Relaxed surfaces of Zr11VO24 (P1)

Miller indices refer to the conventional cell with roughly a = 6.8 Å, b = 7.4 Å, c = 9.6 Å, alpha = 93.2°, beta = 91.7°, gamma = 116.1°. A slab's termination, or an adsorbate's site, needn't be the most stable one. Unless it was free, the lattice is the bulk crystal's, which may come from another functional.

A (001) slab (24 O, 1 V and 11 Zr atoms, net moment 1 μB), relaxed in r2SCAN with the first 20 atoms held:
36
Lattice="6.8349 0 0 -3.1698 6.5105 0 0 0 23.7402" pbc="T T F"
O 1.668 5.672 6.187
O -2.095 4.68 6.59
O 3.405 1.552 6.804
O -0.334 1.278 7.172
V 0.35 5.642 7.175
Zr 5.001 2.839 7.363
O 0.251 3.762 7.352
Zr 1.606 2.122 7.626
Zr 3.44 5.771 7.707
O 3.023 3.608 8.236
O 1.727 0.112 8.294
O 1.446 6.006 8.636
O 5.275 3.07 9.367
O 1.271 2.323 9.734
O 3.615 5.518 9.886
Zr 3.331 3.283 10.29
Zr 1.501 0.348 10.523
O 3.459 1.28 10.535
O -0.33 5.311 10.649
Zr 1.617 6.228 10.666
Zr -0.231 3.274 10.942
O -0.491 1.098 11.314
O 1.807 4.192 11.474
O 4.664 3.626 11.867
O 1.704 0.587 12.55
O 1.394 6.412 12.86
O 0.019 3.041 13.044
Zr -0.222 0.856 13.598
Zr 1.514 4.465 13.584
O 2.857 2.933 13.925
Zr 4.882 3.767 13.863
O 3.46 5.33 14.031
Zr 2.937 0.851 14.116
O -0.252 5.138 14.515
O 5.017 1.837 14.573
O 1.183 1.032 15.004

A (001) slab (24 O, 1 V and 11 Zr atoms, net moment 1 μB), relaxed in r2SCAN with the first 18 atoms held:
36
Lattice="6.8349 0 0 -3.1698 6.5105 0 0 0 23.7402" pbc="T T F"
O 1.177 1.034 6.247
O 5.022 1.848 6.675
O -0.257 5.129 6.735
Zr 2.929 0.851 7.128
O 3.468 5.325 7.241
O 2.858 2.931 7.343
Zr 4.887 3.76 7.403
Zr -0.229 0.854 7.663
Zr 1.514 4.467 7.666
O 0.033 3.045 8.214
O 1.387 6.414 8.37
O 1.699 0.578 8.695
O 4.679 3.563 9.41
O 1.82 4.227 9.798
O -0.514 1.091 9.925
Zr -0.225 3.304 10.309
O -0.33 5.311 10.591
Zr 1.617 6.228 10.575
Zr 1.461 0.336 10.739
O 3.435 1.283 10.723
Zr 3.33 3.279 10.992
O 3.6 5.509 11.363
O 1.276 2.348 11.525
O 5.257 2.987 11.891
O 1.446 6.012 12.616
O 1.692 0.116 12.944
O 3.021 3.614 13.042
Zr 1.588 2.125 13.624
Zr 3.432 5.771 13.559
Zr 5 2.832 13.897
O 0.238 3.771 13.888
O -0.334 1.28 14.116
V 0.353 5.663 14.077
O 3.396 1.517 14.427
O -2.101 4.68 14.668
O 1.667 5.666 15.068

A (001) slab (24 O, 1 V and 11 Zr atoms, net moment 1 μB), relaxed in HSE06+D4 with the first 18 atoms held:
36
Lattice="6.8349 0 0 -3.1698 6.5105 0 0 0 23.7402" pbc="T T F"
O 1.177 1.034 6.247
O 5.022 1.848 6.675
O -0.257 5.129 6.735
Zr 2.929 0.851 7.128
O 3.468 5.325 7.241
O 2.858 2.931 7.343
Zr 4.887 3.76 7.403
Zr -0.229 0.854 7.663
Zr 1.514 4.467 7.666
O 0.033 3.045 8.214
O 1.387 6.414 8.37
O 1.699 0.578 8.695
O 4.679 3.563 9.41
O 1.82 4.227 9.798
O -0.514 1.091 9.925
Zr -0.225 3.304 10.309
O -0.33 5.311 10.591
Zr 1.617 6.228 10.575
Zr 1.467 0.329 10.722
O 3.435 1.277 10.72
Zr 3.331 3.272 10.961
O 3.6 5.512 11.339
O 1.277 2.339 11.49
O 5.252 2.986 11.861
O 1.458 5.998 12.589
O 1.684 0.122 12.909
O 3.018 3.609 12.989
Zr 3.436 5.766 13.508
Zr 1.585 2.124 13.572
Zr 4.989 2.824 13.848
O 0.24 3.762 13.838
O -0.339 1.276 14.045
V 0.359 5.637 14.03
O 3.386 1.536 14.373
O -2.106 4.667 14.6
O 1.647 5.657 15.021
